Relaxed crystal structures

PrInO3 (P63cm), relaxed in r2SCAN:
{"group": "P6_3cm", "cell": {"a": 6.535, "c": 12.464}, "sites": [["Pr", "2a", 0, 0, 0], ["Pr", "4b", "1/3", "2/3", 0.038], ["In", "6c", 0.3337, 0, 0.2721], ["O", "2a", 0, 0, 0.2966], ["O", "4b", "1/3", "2/3", 0.2506], ["O", "6c", 0.3082, 0, 0.1053], ["O", "6c", 0.3583, 0, 0.438]]}
